Relaxed structures: Cc Cu2GeS3(010) on P6222 CrSi2(10-10)

2 cells of Cu2GeS3(010) on 3 of CrSi2(10-10), with [101] along [1-21-3]; the film is strained by +4.1% and +2.1% in the plane and −2.2% along its normal. The learned potential PET-MAD placed the film on the substrate, for up to three pairs of terminations. DFT then relaxed up to 6 Å on each side of the interface, with the rest of the substrate held and the rest of the film rigid, and the same atoms of each slab alone.

The interface (54 Cr, 32 Cu, 16 Ge, 48 S and 108 Si atoms), relaxed in r2SCAN+rVV10:
258
Lattice="4.3608 6.3101 0 -8.7215 6.3101 0 0 0 57.6" pbc="T T F"
Cr -7.612 6.338 6.76
Cr -3.251 6.338 6.76
Cr 1.11 6.338 6.76
Si -2.215 2.088 7.167
Si -6.576 8.398 7.167
Si -2.215 8.398 7.167
Si -3.469 4.188 7.666
Si 0.892 4.188 7.666
Si -5.408 6.318 7.706
Si -1.047 6.318 7.706
Si 3.314 6.318 7.706
Si -3.469 10.498 7.666
Cr -0.023 2.137 8.522
Cr -4.383 8.447 8.522
Cr -0.023 8.447 8.522
Si -5.481 4.228 9.14
Si -1.12 4.228 9.14
Si -7.596 6.266 9.065
Si -3.236 6.266 9.065
Si 1.125 6.266 9.065
Si -5.481 10.538 9.14
Si -2.189 2.101 9.68
Si -6.55 8.411 9.68
Si -2.189 8.411 9.68
Cr -3.273 4.21 10.413
Cr 1.088 4.21 10.413
Cr -5.445 6.309 10.395
Cr -1.084 6.309 10.395
Cr 3.277 6.309 10.395
Cr -3.273 10.52 10.413
Si -0.005 2.105 10.99
Si -4.366 8.415 10.99
Si -0.005 8.415 10.99
Si -5.443 4.206 11.636
Si -1.082 4.206 11.636
Si -7.638 6.316 11.614
Si -3.277 6.316 11.614
Si 1.084 6.316 11.614
Si -5.443 10.516 11.636
Cr -2.18 2.103 12.264
Cr -6.541 8.414 12.264
Cr -2.18 8.414 12.264
Si -3.274 4.207 12.892
Si 1.087 4.207 12.892
Si -5.448 6.31 12.892
Si -1.087 6.31 12.892
Si 3.274 6.31 12.892
Si -3.274 10.517 12.892
Si 0 2.103 13.519
Si -4.361 8.414 13.519
Si 0 8.414 13.519
Cr -5.451 4.207 14.152
Cr -1.09 4.207 14.152
Cr -7.631 6.31 14.152
Cr -3.271 6.31 14.152
Cr 1.09 6.31 14.152
Cr -5.451 10.517 14.152
Si -2.18 2.103 14.786
Si -6.541 8.414 14.786
Si -2.18 8.414 14.786
Si -3.267 4.207 15.413
Si 1.093 4.207 15.413
Si -5.454 6.31 15.413
Si -1.093 6.31 15.413
Si 3.267 6.31 15.413
Si -3.267 10.517 15.413
Cr 0 2.103 16.041
Cr -4.361 8.414 16.041
Cr 0 8.414 16.041
Si -5.454 4.207 16.668
Si -1.093 4.207 16.668
Si -7.628 6.31 16.668
Si -3.267 6.31 16.668
Si 1.093 6.31 16.668
Si -5.454 10.517 16.668
Si -2.18 2.103 17.296
Si -6.541 8.414 17.296
Si -2.18 8.414 17.296
Cr -3.271 4.207 17.929
Cr 1.09 4.207 17.929
Cr -5.451 6.31 17.929
Cr -1.09 6.31 17.929
Cr 3.271 6.31 17.929
Cr -3.271 10.517 17.929
Si 0 2.103 18.562
Si -4.361 8.414 18.562
Si 0 8.414 18.562
Si -5.448 4.207 19.19
Si -1.087 4.207 19.19
Si -7.635 6.31 19.19
Si -3.274 6.31 19.19
Si 1.087 6.31 19.19
Si -5.448 10.517 19.19
Cr -2.18 2.103 19.817
Cr -6.541 8.414 19.817
Cr -2.18 8.414 19.817
Si -3.274 4.207 20.445
Si 1.087 4.207 20.445
Si -5.448 6.31 20.445
Si -1.087 6.31 20.445
Si 3.274 6.31 20.445
Si -3.274 10.517 20.445
Si 0 2.103 21.072
Si -4.361 8.414 21.072
Si 0 8.414 21.072
Cr -5.451 4.207 21.705
Cr -1.09 4.207 21.705
Cr -7.631 6.31 21.705
Cr -3.271 6.31 21.705
Cr 1.09 6.31 21.705
Cr -5.451 10.517 21.705
Si -2.18 2.103 22.339
Si -6.541 8.414 22.339
Si -2.18 8.414 22.339
Si -3.267 4.207 22.966
Si 1.093 4.207 22.966
Si -5.454 6.31 22.966
Si -1.093 6.31 22.966
Si 3.267 6.31 22.966
Si -3.267 10.517 22.966
Cr 0.003 2.107 23.592
Cr -4.359 8.416 23.586
Cr 0.004 8.419 23.589
Si -5.451 4.202 24.215
Si -1.09 4.196 24.214
Si -7.634 6.309 24.226
Si -3.263 6.313 24.214
Si 1.097 6.312 24.234
Si -5.456 10.513 24.221
Si -2.165 2.097 24.873
Si -6.555 8.406 24.853
Si -2.168 8.412 24.855
Cr -3.266 4.21 25.478
Cr 1.098 4.192 25.492
Cr -5.449 6.305 25.461
Cr -1.092 6.295 25.453
Cr 3.275 6.301 25.479
Cr -3.272 10.518 25.473
Si -4.356 8.413 26.081
Si 0.015 8.415 26.133
Si 0.007 2.096 26.203
Si -7.671 6.287 26.745
Si -3.284 6.306 26.716
Si -5.427 10.51 26.741
Si -5.45 4.201 26.751
Si -1.083 4.206 26.753
Si 1.047 6.307 26.765
Cr -2.188 2.1 27.324
Cr -2.195 8.395 27.307
Cr -6.535 8.36 27.383
Si -5.493 6.288 27.993
Si -1.12 6.302 28.006
Si -3.252 4.21 28.09
Si 1.114 4.207 28.073
Si 3.184 6.262 28.121
Si -3.286 10.502 28.089
Si -4.309 8.361 28.578
Si -0.091 8.484 28.639
Si -0.018 2.125 28.74
Cr -5.47 10.403 29.108
Cr -5.497 4.296 29.159
Cr -1.069 4.268 29.236
Cu -6.913 8.036 30.236
Ge -3.578 4.652 30.705
S -0.176 5.664 30.727
S -4.707 8.734 30.665
S -6.626 5.647 30.821
Cu 0.239 7.876 30.831
Ge -4.536 11.749 30.758
S -2.145 2.905 30.912
S 1.037 2.709 32.445
Cu 1.085 5.035 32.478
Cu -3.379 8.199 32.475
S -1.182 8.898 32.504
S -3.411 5.91 32.558
S 3.175 6.032 32.637
Cu -1.109 2.023 32.716
Cu -5.493 4.94 32.711
Cu -2.295 5.035 34.335
S -0.125 5.862 34.34
Ge -6.582 8.337 34.267
Ge -0.066 8.272 34.336
S -4.45 9.024 34.332
S -2.338 2.748 34.445
S -6.708 5.895 34.398
Cu -4.472 11.311 34.379
Cu -1.219 1.858 36.191
S 0.954 2.733 36.191
Ge -5.502 5.147 36.227
Ge 1.039 5.147 36.227
S -3.388 5.847 36.198
S 3.154 5.847 36.198
Cu -3.4 8.168 36.191
S -1.226 9.044 36.191
S -2.296 2.694 38.03
Cu -2.264 4.999 38.014
S -6.66 5.85 37.986
S -0.119 5.85 37.986
Cu -6.623 8.152 37.998
Cu -0.082 8.153 37.998
S -4.476 9.005 38.03
Cu -4.445 11.309 38.014
Ge -1.139 1.991 39.79
S 0.975 2.693 39.814
Cu -5.576 5.012 39.821
Cu 0.965 5.012 39.821
S -3.407 5.889 39.824
S 3.134 5.889 39.824
Ge -3.32 8.301 39.79
S -1.206 9.003 39.814
S -2.316 2.733 41.653
Ge -2.231 5.147 41.689
S -6.658 5.847 41.661
S -0.117 5.847 41.661
Cu -6.67 8.168 41.653
Cu -0.129 8.168 41.653
S -4.497 9.044 41.653
Ge -4.412 11.457 41.689
S -3.39 5.85 43.448
S 3.151 5.85 43.448
Cu -1.172 1.842 43.461
S 0.975 2.694 43.492
Cu -5.535 4.999 43.477
Cu 1.006 4.999 43.477
Cu -3.352 8.152 43.461
S -1.206 9.005 43.492
S -2.296 2.693 45.277
Cu -2.306 5.012 45.283
S -6.678 5.889 45.287
S -0.137 5.889 45.287
Ge -6.59 8.301 45.253
Ge -0.049 8.301 45.253
S -4.476 9.003 45.277
Cu -4.486 11.322 45.283
Cu -1.225 1.852 47.144
S 0.958 2.748 47.112
S -3.384 5.842 47.116
S 3.157 5.842 47.116
Cu -3.405 8.162 47.144
S -1.223 9.059 47.112
Ge -5.51 5.164 47.156
Ge 1.032 5.164 47.156
S -6.67 5.862 48.911
S -0.129 5.862 48.911
Cu -6.632 8.186 48.946
Cu -0.091 8.186 48.946
S -2.303 2.735 48.999
Cu -2.31 5.051 49
S -4.483 9.045 48.999
Cu -4.49 11.361 49
Cu -5.161 4.803 50.224
Cu 1.381 4.803 50.224
Ge -0.866 1.675 50.271
Ge -3.046 7.986 50.271
S 0.994 2.648 50.844
S -1.186 8.959 50.844
S -3.314 5.922 50.912
S 3.227 5.922 50.912

The strained slab of Cc Cu2GeS3(010) alone (32 Cu, 16 Ge and 48 S atoms), relaxed in r2SCAN+rVV10:
96
Lattice="4.3608 6.3101 0 -8.7215 6.3101 0 0 0 33.6" pbc="T T F"
S -2.19 2.769 6.645
S -4.37 9.08 6.645
S -6.593 5.841 6.693
S -0.052 5.841 6.693
Ge -1.914 4.846 7.284
Cu -6.223 7.983 7.283
Cu 0.318 7.983 7.283
Ge -4.094 11.156 7.284
Cu -1.171 1.897 8.53
S -3.374 5.905 8.542
S 3.167 5.905 8.542
Cu -3.352 8.208 8.53
S 0.995 2.714 8.626
Cu -5.51 5.016 8.551
Cu 1.032 5.016 8.551
S -1.186 9.024 8.626
S -2.257 2.712 10.414
Cu -2.285 5.028 10.383
S -6.641 5.926 10.417
S -0.1 5.926 10.417
Ge -6.56 8.34 10.386
Ge -0.019 8.34 10.386
S -4.437 9.021 10.414
Cu -4.465 11.338 10.383
Cu -1.188 1.879 12.248
S 0.986 2.755 12.248
Cu -3.368 8.189 12.248
S -1.194 9.065 12.248
Ge -5.47 5.169 12.284
Ge 1.071 5.169 12.284
S -3.356 5.869 12.255
S 3.185 5.869 12.255
S -6.629 5.872 14.043
S -0.088 5.872 14.043
S -2.264 2.716 14.087
Cu -2.232 5.02 14.071
Cu -6.591 8.174 14.055
Cu -0.05 8.174 14.055
S -4.445 9.026 14.087
Cu -4.413 11.33 14.071
Ge -1.107 2.012 15.847
Ge -3.288 8.322 15.847
S 1.006 2.714 15.871
Cu -5.545 5.033 15.878
Cu 0.997 5.033 15.878
S -3.375 5.91 15.881
S 3.166 5.91 15.881
S -1.174 9.024 15.871
S -2.285 2.755 17.711
Ge -2.2 5.169 17.746
S -6.626 5.869 17.718
S -0.085 5.869 17.718
Cu -6.638 8.189 17.71
Cu -0.097 8.189 17.71
S -4.465 9.065 17.711
Ge -4.38 11.479 17.746
Cu -1.14 1.864 19.518
S 1.006 2.716 19.549
Cu -5.503 5.02 19.534
Cu 1.038 5.02 19.534
S -3.358 5.872 19.505
S 3.183 5.872 19.505
Cu -3.32 8.174 19.518
S -1.174 9.026 19.549
S -2.264 2.714 21.334
Cu -2.274 5.033 21.341
S -6.646 5.91 21.344
S -0.105 5.91 21.344
Ge -6.558 8.322 21.31
Ge -0.017 8.322 21.31
S -4.444 9.024 21.334
Cu -4.454 11.343 21.341
Cu -1.193 1.873 23.202
S 0.989 2.77 23.169
Ge -5.478 5.186 23.213
Ge 1.063 5.186 23.213
S -3.352 5.864 23.173
S 3.189 5.864 23.173
Cu -3.373 8.184 23.202
S -1.191 9.08 23.169
S -6.638 5.884 24.968
S -0.097 5.884 24.968
Cu -6.6 8.207 25.003
Cu -0.059 8.207 25.003
S -2.271 2.757 25.056
Cu -2.278 5.073 25.057
S -4.452 9.067 25.056
Cu -4.459 11.383 25.057
Ge -0.834 1.697 26.328
Cu -5.129 4.824 26.282
Cu 1.412 4.824 26.282
Ge -3.014 8.007 26.328
S 1.026 2.67 26.901
S -1.154 8.98 26.901
S -3.282 5.943 26.969
S 3.259 5.943 26.969
